Relaxed surfaces of MgZn11Pt4 (P4/mmm)

Miller indices refer to the conventional cell with roughly a = 5.3 Å, c = 7.9 Å. A slab's termination, or an adsorbate's site, needn't be the most stable one. Unless it was free, the lattice is the bulk crystal's, which may come from another functional.

A (101) slab (2 Mg, 8 Pt and 22 Zn atoms), relaxed in RPBE with the first 16 atoms held:
32
Lattice="5.4439 0 0 0 9.7984 0 0 0 21.129" pbc="T T F"
Zn 1.371 1.28 9.439
Zn 4.073 1.28 9.439
Mg 0 3.749 9.441
Pt 2.722 3.749 9.441
Zn 1.371 6.219 9.443
Zn 4.073 6.219 9.443
Zn 0 8.648 9.441
Pt 2.722 8.648 9.441
Pt 0 2.237 11.704
Zn 2.722 2.237 11.704
Zn 1.371 4.696 11.722
Zn 4.073 4.696 11.722
Pt 0 7.136 11.704
Zn 2.722 7.136 11.704
Zn 1.371 9.577 11.686
Zn 4.073 9.577 11.686
Zn 2.722 0.393 6.996
Zn 1.34 2.845 7.023
Zn 4.104 2.845 7.023
Zn 2.722 5.264 7.032
Zn 1.334 7.756 7.08
Zn 4.11 7.756 7.08
Pt 0 0.43 7.33
Pt 0 5.326 7.286
Pt 2.722 0.696 13.801
Pt 2.722 5.581 13.825
Zn 1.403 3.184 14.076
Zn 4.04 3.184 14.076
Zn 1.405 7.993 14.086
Zn 4.039 7.993 14.086
Zn 0 5.605 14.166
Mg 0 0.701 14.265

A (101) slab (2 Mg, 8 Pt and 22 Zn atoms), relaxed in RPBE with the first 16 atoms held:
32
Lattice="5.4439 0 0 0 9.7984 0 0 0 21.129" pbc="T T F"
Zn 2.722 0.393 5.746
Zn 1.34 2.845 5.773
Zn 4.104 2.845 5.773
Zn 2.722 5.264 5.782
Zn 1.334 7.756 5.83
Zn 4.11 7.756 5.83
Pt 0 5.326 6.036
Pt 0 0.43 6.08
Zn 1.371 1.28 8.189
Zn 4.073 1.28 8.189
Mg 0 3.749 8.191
Pt 2.722 3.749 8.191
Zn 1.371 6.219 8.193
Zn 4.073 6.219 8.193
Zn 0 8.648 8.191
Pt 2.722 8.648 8.191
Zn 2.722 2.254 10.391
Pt 0 7.075 10.374
Zn 2.722 7.16 10.442
Pt 0 2.178 10.495
Zn 1.336 4.657 10.484
Zn 4.108 4.657 10.484
Zn 1.326 9.546 10.466
Zn 4.118 9.546 10.466
Pt 2.722 0.718 12.516
Pt 2.722 5.579 12.549
Zn 1.41 3.17 12.819
Zn 4.034 3.17 12.819
Zn 1.4 7.978 12.841
Zn 4.044 7.978 12.841
Zn 0 5.6 12.908
Mg 0 0.682 13.043

A (101) slab (2 Mg, 8 Pt and 22 Zn atoms), relaxed in RPBE with the first 16 atoms held:
32
Lattice="5.4439 0 0 0 9.7984 0 0 0 21.129" pbc="T T F"
Mg 0 0.701 5.614
Zn 0 5.605 5.713
Zn 1.403 3.184 5.803
Zn 4.04 3.184 5.803
Zn 1.405 7.993 5.793
Zn 4.039 7.993 5.793
Pt 2.722 0.696 6.078
Pt 2.722 5.581 6.054
Pt 0 2.237 8.175
Zn 2.722 2.237 8.175
Zn 1.371 4.696 8.157
Zn 4.073 4.696 8.157
Pt 0 7.136 8.175
Zn 2.722 7.136 8.175
Zn 1.371 9.577 8.193
Zn 4.073 9.577 8.193
Zn 1.408 1.321 10.433
Zn 4.036 1.321 10.433
Pt 2.722 3.781 10.381
Zn 0 8.653 10.406
Pt 2.722 8.687 10.424
Mg 0 3.761 10.461
Zn 1.401 6.254 10.457
Zn 4.043 6.254 10.457
Pt 0 0.454 12.511
Pt 0 5.356 12.597
Zn 2.722 5.279 12.849
Zn 1.331 7.79 12.797
Zn 4.113 7.79 12.797
Zn 2.722 0.422 12.876
Zn 1.341 2.867 12.869
Zn 4.103 2.867 12.869

A (101) slab with C added as an adsorbate (1 C, 4 Mg, 16 Pt and 44 Zn atoms), relaxed in RPBE with the first 32 atoms held:
65
Lattice="-10.8878 0 0 -5.4439 -9.7984 0 0 0 21.129" pbc="T T F"
Mg -10.888 -9.097 5.614
Mg -5.444 -9.097 5.614
Zn -10.888 -4.193 5.713
Zn -5.444 -4.193 5.713
Zn -12.291 -6.614 5.803
Zn -9.484 -6.614 5.803
Zn -6.847 -6.614 5.803
Zn -4.04 -6.614 5.803
Zn -9.483 -1.805 5.793
Zn -6.849 -1.805 5.793
Zn -4.039 -1.805 5.793
Zn -1.405 -1.805 5.793
Pt -13.61 -9.102 6.078
Pt -8.166 -9.102 6.078
Pt -8.166 -4.218 6.054
Pt -2.722 -4.218 6.054
Zn -13.61 -7.561 8.175
Pt -10.888 -7.561 8.175
Zn -8.166 -7.561 8.175
Pt -5.444 -7.561 8.175
Zn -12.258 -5.103 8.157
Zn -9.517 -5.103 8.157
Zn -6.814 -5.103 8.157
Zn -4.073 -5.103 8.157
Pt -10.888 -2.662 8.175
Zn -8.166 -2.662 8.175
Pt -5.444 -2.662 8.175
Zn -2.722 -2.662 8.175
Zn -9.517 -0.222 8.193
Zn -6.814 -0.222 8.193
Zn -4.073 -0.222 8.193
Zn -1.371 -0.222 8.193
Zn -12.267 -8.504 10.428
Zn -9.48 -8.485 10.431
Zn -6.858 -8.466 10.426
Pt -13.555 -5.965 10.4
Pt -8.134 -6.017 10.366
Zn -12.292 -3.467 10.415
Zn -9.463 -3.513 10.435
Zn -5.443 -1.168 10.398
Zn -10.878 -1.113 10.402
Pt -8.161 -1.088 10.424
Pt -2.737 -1.11 10.447
Zn -14.906 -8.46 10.468
Mg -10.834 -6.055 10.496
Mg -5.401 -6.043 10.5
Zn -6.853 -3.557 10.468
Zn -4.071 -3.532 10.488
C -12.458 -5.441 12.136
Pt -10.852 -9.408 12.516
Pt -5.517 -9.312 12.52
Pt -5.603 -4.469 12.648
Pt -10.855 -4.271 12.562
Zn -6.803 -1.996 12.796
Zn -1.361 -1.934 12.808
Zn -13.701 -9.482 12.904
Zn -9.531 -7.062 12.918
Zn -6.879 -6.895 12.872
Zn -8.257 -4.51 12.891
Zn -9.561 -1.981 12.869
Zn -4.167 -2.002 12.899
Zn -8.178 -9.41 12.954
Zn -12.338 -7.294 13.026
Zn -4.243 -6.988 13.071
Zn -3.077 -4.422 13.084

A (101) slab with C added as an adsorbate (1 C, 4 Mg, 16 Pt and 44 Zn atoms), relaxed in RPBE with the first 32 atoms held:
65
Lattice="-10.8878 0 0 -5.4439 -9.7984 0 0 0 21.129" pbc="T T F"
Mg -10.888 -9.097 5.614
Mg -5.444 -9.097 5.614
Zn -10.888 -4.193 5.713
Zn -5.444 -4.193 5.713
Zn -12.291 -6.614 5.803
Zn -9.484 -6.614 5.803
Zn -6.847 -6.614 5.803
Zn -4.04 -6.614 5.803
Zn -9.483 -1.805 5.793
Zn -6.849 -1.805 5.793
Zn -4.039 -1.805 5.793
Zn -1.405 -1.805 5.793
Pt -13.61 -9.102 6.078
Pt -8.166 -9.102 6.078
Pt -8.166 -4.218 6.054
Pt -2.722 -4.218 6.054
Zn -13.61 -7.561 8.175
Pt -10.888 -7.561 8.175
Zn -8.166 -7.561 8.175
Pt -5.444 -7.561 8.175
Zn -12.258 -5.103 8.157
Zn -9.517 -5.103 8.157
Zn -6.814 -5.103 8.157
Zn -4.073 -5.103 8.157
Pt -10.888 -2.662 8.175
Zn -8.166 -2.662 8.175
Pt -5.444 -2.662 8.175
Zn -2.722 -2.662 8.175
Zn -9.517 -0.222 8.193
Zn -6.814 -0.222 8.193
Zn -4.073 -0.222 8.193
Zn -1.371 -0.222 8.193
Zn -14.92 -8.484 10.448
Zn -6.859 -8.462 10.437
Zn -9.498 -8.441 10.397
Pt -13.632 -6.03 10.418
Pt -8.184 -5.99 10.355
Mg -5.476 -6.036 10.434
Zn -6.845 -3.555 10.432
Zn -9.487 -3.527 10.447
Zn -4.039 -3.547 10.443
Zn -5.462 -1.156 10.359
Zn -10.913 -1.132 10.391
Pt -8.177 -1.103 10.396
Mg -10.926 -6.018 10.475
Zn -12.298 -3.521 10.452
Pt -2.756 -1.063 10.514
Zn -12.331 -8.485 10.592
Pt -10.617 -9.511 12.529
Pt -5.453 -9.343 12.515
Pt -5.422 -4.459 12.59
Pt -10.802 -4.379 12.604
Zn -4.091 -6.855 12.743
Zn -6.744 -2.071 12.726
Zn -9.366 -6.815 12.801
Zn -4.027 -2.102 12.818
Zn -9.525 -2.04 12.794
Zn -1.268 -2.008 12.799
Zn -8.094 -4.481 12.899
Zn -2.684 -4.437 12.855
Zn -8.044 -9.337 12.952
Zn -6.711 -6.919 12.974
Zn -13.855 -9.529 13.146
Zn -12.043 -6.571 13.21
C -12.112 -8.568 13.272

A (101) slab (4 Mg, 16 Pt and 44 Zn atoms), relaxed in RPBE with the first 32 atoms held:
64
Lattice="-10.8878 0 0 -5.4439 -9.7984 0 0 0 21.129" pbc="T T F"
Mg -10.888 -9.097 5.614
Mg -5.444 -9.097 5.614
Zn -10.888 -4.193 5.713
Zn -5.444 -4.193 5.713
Zn -12.291 -6.614 5.803
Zn -9.484 -6.614 5.803
Zn -6.847 -6.614 5.803
Zn -4.04 -6.614 5.803
Zn -9.483 -1.805 5.793
Zn -6.849 -1.805 5.793
Zn -4.039 -1.805 5.793
Zn -1.405 -1.805 5.793
Pt -13.61 -9.102 6.078
Pt -8.166 -9.102 6.078
Pt -8.166 -4.218 6.054
Pt -2.722 -4.218 6.054
Zn -13.61 -7.561 8.175
Pt -10.888 -7.561 8.175
Zn -8.166 -7.561 8.175
Pt -5.444 -7.561 8.175
Zn -12.258 -5.103 8.157
Zn -9.517 -5.103 8.157
Zn -6.814 -5.103 8.157
Zn -4.073 -5.103 8.157
Pt -10.888 -2.662 8.175
Zn -8.166 -2.662 8.175
Pt -5.444 -2.662 8.175
Zn -2.722 -2.662 8.175
Zn -9.517 -0.222 8.193
Zn -6.814 -0.222 8.193
Zn -4.073 -0.222 8.193
Zn -1.371 -0.222 8.193
Zn -14.92 -8.473 10.438
Zn -12.299 -8.471 10.439
Zn -9.476 -8.472 10.437
Zn -6.854 -8.471 10.437
Pt -13.605 -6.006 10.378
Pt -8.162 -6.007 10.378
Zn -10.886 -1.145 10.405
Pt -8.163 -1.102 10.431
Zn -5.442 -1.144 10.406
Pt -2.72 -1.102 10.432
Mg -10.885 -6.035 10.467
Mg -5.439 -6.035 10.466
Zn -12.291 -3.541 10.459
Zn -9.482 -3.541 10.461
Zn -6.846 -3.54 10.462
Zn -4.039 -3.542 10.461
Pt -10.887 -9.336 12.511
Pt -5.445 -9.338 12.511
Pt -10.888 -4.439 12.595
Pt -5.445 -4.442 12.598
Zn -8.171 -4.549 12.848
Zn -9.563 -2.006 12.8
Zn -6.772 -2.011 12.798
Zn -4.117 -2.014 12.799
Zn -1.331 -2.011 12.797
Zn -13.608 -9.377 12.892
Zn -8.168 -9.379 12.884
Zn -12.227 -6.928 12.892
Zn -9.552 -6.934 12.906
Zn -6.778 -6.933 12.893
Zn -4.099 -6.934 12.9
Zn -2.723 -4.544 12.852

A (101) slab with O added as an adsorbate (4 Mg, 1 O, 16 Pt and 44 Zn atoms), relaxed in RPBE with the first 32 atoms held:
65
Lattice="-10.8878 0 0 -5.4439 -9.7984 0 0 0 21.129" pbc="T T F"
Zn -13.61 -9.405 5.746
Zn -8.166 -9.405 5.746
Zn -12.227 -6.953 5.773
Zn -9.548 -6.953 5.773
Zn -6.784 -6.953 5.773
Zn -4.104 -6.953 5.773
Zn -8.166 -4.534 5.782
Zn -2.722 -4.534 5.782
Zn -9.554 -2.042 5.83
Zn -6.778 -2.042 5.83
Zn -4.11 -2.042 5.83
Zn -1.334 -2.042 5.83
Pt -10.888 -4.472 6.036
Pt -5.444 -4.472 6.036
Pt -10.888 -9.369 6.08
Pt -5.444 -9.369 6.08
Zn -14.961 -8.519 8.189
Zn -12.258 -8.519 8.189
Zn -9.517 -8.519 8.189
Zn -6.814 -8.519 8.189
Pt -13.61 -6.049 8.191
Mg -10.888 -6.049 8.191
Pt -8.166 -6.049 8.191
Mg -5.444 -6.049 8.191
Zn -12.258 -3.58 8.193
Zn -9.517 -3.58 8.193
Zn -6.814 -3.58 8.193
Zn -4.073 -3.58 8.193
Zn -10.888 -1.15 8.191
Pt -8.166 -1.15 8.191
Zn -5.444 -1.15 8.191
Pt -2.722 -1.15 8.191
Zn -13.621 -7.54 10.351
Zn -8.155 -7.54 10.351
Pt -10.888 -2.729 10.363
Pt -5.444 -2.711 10.387
Zn -6.77 -0.241 10.449
Zn -4.118 -0.241 10.449
Pt -10.888 -7.61 10.492
Pt -5.444 -7.645 10.524
Zn -12.237 -5.144 10.458
Zn -9.539 -5.144 10.458
Zn -6.775 -5.129 10.482
Zn -4.113 -5.129 10.482
Zn -8.182 -2.613 10.469
Zn -2.706 -2.613 10.469
Zn -9.568 -0.271 10.518
Zn -1.319 -0.271 10.518
Pt -13.563 -9.016 12.482
Pt -8.212 -9.016 12.482
Pt -8.183 -4.21 12.556
Pt -2.705 -4.21 12.556
Zn -12.296 -6.626 12.802
Zn -9.479 -6.626 12.802
Zn -6.863 -6.624 12.797
Zn -4.025 -6.624 12.797
Zn -10.888 -4.224 12.761
Zn -6.776 -1.818 12.804
Zn -4.112 -1.818 12.804
Zn -5.444 -4.214 12.885
Mg -10.888 -9.107 13.064
Mg -5.444 -9.127 13.168
Zn -9.29 -1.864 13.182
Zn -1.597 -1.864 13.182
O -10.888 -1.11 13.951

A (101) slab with O added as an adsorbate (4 Mg, 1 O, 16 Pt and 44 Zn atoms), relaxed in RPBE with the first 32 atoms held:
65
Lattice="-10.8878 0 0 -5.4439 -9.7984 0 0 0 21.129" pbc="T T F"
Zn -13.61 -9.405 5.746
Zn -8.166 -9.405 5.746
Zn -12.227 -6.953 5.773
Zn -9.548 -6.953 5.773
Zn -6.784 -6.953 5.773
Zn -4.104 -6.953 5.773
Zn -8.166 -4.534 5.782
Zn -2.722 -4.534 5.782
Zn -9.554 -2.042 5.83
Zn -6.778 -2.042 5.83
Zn -4.11 -2.042 5.83
Zn -1.334 -2.042 5.83
Pt -10.888 -4.472 6.036
Pt -5.444 -4.472 6.036
Pt -10.888 -9.369 6.08
Pt -5.444 -9.369 6.08
Zn -14.961 -8.519 8.189
Zn -12.258 -8.519 8.189
Zn -9.517 -8.519 8.189
Zn -6.814 -8.519 8.189
Pt -13.61 -6.049 8.191
Mg -10.888 -6.049 8.191
Pt -8.166 -6.049 8.191
Mg -5.444 -6.049 8.191
Zn -12.258 -3.58 8.193
Zn -9.517 -3.58 8.193
Zn -6.814 -3.58 8.193
Zn -4.073 -3.58 8.193
Zn -10.888 -1.15 8.191
Pt -8.166 -1.15 8.191
Zn -5.444 -1.15 8.191
Pt -2.722 -1.15 8.191
Pt -5.444 -2.717 10.349
Pt -5.444 -7.643 10.407
Pt -10.888 -2.713 10.387
Zn -8.161 -2.64 10.439
Zn -2.727 -2.64 10.439
Zn -6.76 -0.252 10.43
Zn -4.128 -0.252 10.43
Pt -10.888 -7.612 10.471
Zn -13.632 -7.544 10.452
Zn -8.143 -7.544 10.452
Zn -6.755 -5.194 10.548
Zn -4.133 -5.194 10.548
Zn -12.234 -5.131 10.458
Zn -9.541 -5.131 10.458
Zn -9.576 -0.243 10.478
Zn -1.312 -0.243 10.478
Pt -13.566 -9.181 12.508
Pt -8.209 -9.181 12.508
Pt -8.161 -4.216 12.557
Pt -2.727 -4.216 12.557
Zn -12.243 -6.635 12.762
Zn -9.532 -6.635 12.762
Zn -5.444 -4.02 12.828
Zn -9.505 -1.799 12.847
Zn -1.383 -1.799 12.847
Zn -10.888 -4.165 12.879
Zn -6.872 -1.786 12.892
Zn -4.015 -1.786 12.892
Mg -10.888 -9.116 13.061
Mg -5.444 -9.027 13.146
Zn -7.026 -6.531 13.198
Zn -3.862 -6.531 13.198
O -5.444 -7.275 14

A (101) slab (4 Mg, 16 Pt and 44 Zn atoms), relaxed in RPBE with the first 32 atoms held:
64
Lattice="-10.8878 0 0 -5.4439 -9.7984 0 0 0 21.129" pbc="T T F"
Zn -13.61 -9.405 5.746
Zn -8.166 -9.405 5.746
Zn -12.227 -6.953 5.773
Zn -9.548 -6.953 5.773
Zn -6.784 -6.953 5.773
Zn -4.104 -6.953 5.773
Zn -8.166 -4.534 5.782
Zn -2.722 -4.534 5.782
Zn -9.554 -2.042 5.83
Zn -6.778 -2.042 5.83
Zn -4.11 -2.042 5.83
Zn -1.334 -2.042 5.83
Pt -10.888 -4.472 6.036
Pt -5.444 -4.472 6.036
Pt -10.888 -9.369 6.08
Pt -5.444 -9.369 6.08
Zn -14.961 -8.519 8.189
Zn -12.258 -8.519 8.189
Zn -9.517 -8.519 8.189
Zn -6.814 -8.519 8.189
Pt -13.61 -6.049 8.191
Mg -10.888 -6.049 8.191
Pt -8.166 -6.049 8.191
Mg -5.444 -6.049 8.191
Zn -12.258 -3.58 8.193
Zn -9.517 -3.58 8.193
Zn -6.814 -3.58 8.193
Zn -4.073 -3.58 8.193
Zn -10.888 -1.15 8.191
Pt -8.166 -1.15 8.191
Zn -5.444 -1.15 8.191
Pt -2.722 -1.15 8.191
Zn -13.61 -7.547 10.389
Zn -8.165 -7.547 10.389
Pt -10.888 -2.725 10.377
Pt -5.444 -2.726 10.379
Zn -8.166 -2.631 10.449
Zn -2.722 -2.631 10.449
Pt -10.888 -7.621 10.499
Pt -5.444 -7.621 10.5
Zn -12.22 -5.139 10.484
Zn -9.556 -5.139 10.484
Zn -6.777 -5.14 10.484
Zn -4.11 -5.14 10.484
Zn -9.566 -0.254 10.473
Zn -6.766 -0.253 10.471
Zn -4.122 -0.253 10.471
Zn -1.322 -0.254 10.473
Pt -13.61 -9.08 12.519
Pt -8.166 -9.08 12.519
Pt -8.167 -4.216 12.55
Pt -2.721 -4.216 12.55
Zn -12.301 -6.625 12.818
Zn -9.475 -6.625 12.818
Zn -6.854 -6.624 12.818
Zn -4.034 -6.624 12.818
Zn -10.888 -4.183 12.918
Zn -5.444 -4.177 12.91
Zn -9.494 -1.818 12.865
Zn -6.845 -1.814 12.865
Zn -4.042 -1.814 12.865
Zn -1.394 -1.818 12.865
Mg -10.888 -9.114 13.055
Mg -5.444 -9.115 13.053
